Relaxed structures: Al0.8125Ga0.1875P/In0.3125Ga0.6875P on GaP(001)

Each layer is strained to the substrate's lattice, and an alloy is one quasirandom cell.

A superlattice of the two layers (Al19Ga20In9P48), relaxed in r2SCAN:
96
Lattice="7.6863 0 0 0 7.6863 0 0 0 33.5774" pbc="T T T"
Al 0.022 3.861 0.71
Ga 3.821 3.863 0.725
Al 0.023 7.667 0.671
Al 3.823 7.67 0.716
P 5.776 7.684 2.036
P 5.768 3.844 2.053
P 1.916 3.861 2.1
P 1.913 7.667 2.082
Al 1.919 1.919 3.428
Al 5.766 1.919 3.414
Ga 5.766 5.765 3.419
Al 1.919 5.767 3.46
P 3.847 1.918 4.784
P 7.681 1.921 4.787
P 3.853 5.769 4.797
P 7.676 5.765 4.801
Al 3.849 0.003 6.157
Al 7.681 0.003 6.155
Ga 3.848 3.841 6.153
Al 7.681 3.84 6.153
P 5.765 0.001 7.52
P 1.918 3.843 7.517
P 5.768 3.842 7.523
P 1.921 7.685 7.514
Al 1.918 1.919 8.881
Al 5.766 1.92 8.881
Al 1.918 5.766 8.882
Al 5.767 5.766 8.882
P 3.845 1.916 10.233
P 3.844 5.768 10.237
P 7.682 1.912 10.252
P 7.684 5.774 10.255
Al 3.846 0.001 11.603
Al 7.68 0.002 11.643
Ga 3.848 3.84 11.589
Al 7.681 3.841 11.6
P 1.926 3.834 12.94
P 1.945 0.011 12.982
P 5.738 0.002 13.003
P 5.758 3.836 12.962
Al 1.945 1.943 14.339
Al 1.942 5.746 14.299
Ga 5.735 5.742 14.346
Al 5.736 1.939 14.359
P 0.005 1.924 15.641
P 0.02 5.759 15.608
P 3.811 5.674 15.716
P 3.832 2.024 15.752
In 0.031 3.857 17.214
Ga 3.814 3.868 17.22
In 0.037 7.668 17.205
In 3.811 7.676 17.215
P 5.673 3.932 18.632
P 5.771 7.594 18.724
P 2.011 3.842 18.755
P 1.921 0.008 18.85
In 5.756 1.943 20.133
Ga 5.749 5.742 20.104
Ga 1.941 1.943 20.172
Ga 1.936 5.749 20.153
P 7.661 5.746 21.483
P 3.868 5.76 21.502
P 0.085 1.932 21.604
P 3.766 1.923 21.623
Ga 3.851 3.876 22.903
Ga 7.679 3.874 22.905
Ga 3.85 7.65 22.901
Ga 7.678 7.649 22.903
P 1.924 3.943 24.209
P 1.934 7.579 24.228
P 5.747 0 24.299
P 5.761 3.845 24.279
In 1.942 1.93 25.67
Ga 5.741 1.939 25.671
Ga 1.942 5.746 25.656
Ga 5.746 5.75 25.662
P 3.829 5.681 27.05
P 0.014 5.763 26.955
P 7.586 1.914 27.078
P 3.937 2.019 27.172
In 0.008 3.88 28.589
Ga 3.845 3.89 28.583
In 0.011 7.64 28.597
In 3.842 7.654 28.591
P 5.671 3.965 30.035
P 2.02 3.848 30.091
P 5.767 7.569 30.144
P 1.931 0.005 30.198
Ga 1.95 1.95 31.509
In 5.753 1.952 31.502
Ga 1.944 5.744 31.504
Ga 5.743 5.737 31.544
P 0.102 1.943 32.949
P 0.011 5.739 32.87
P 3.833 5.76 32.913
P 3.756 1.929 32.989
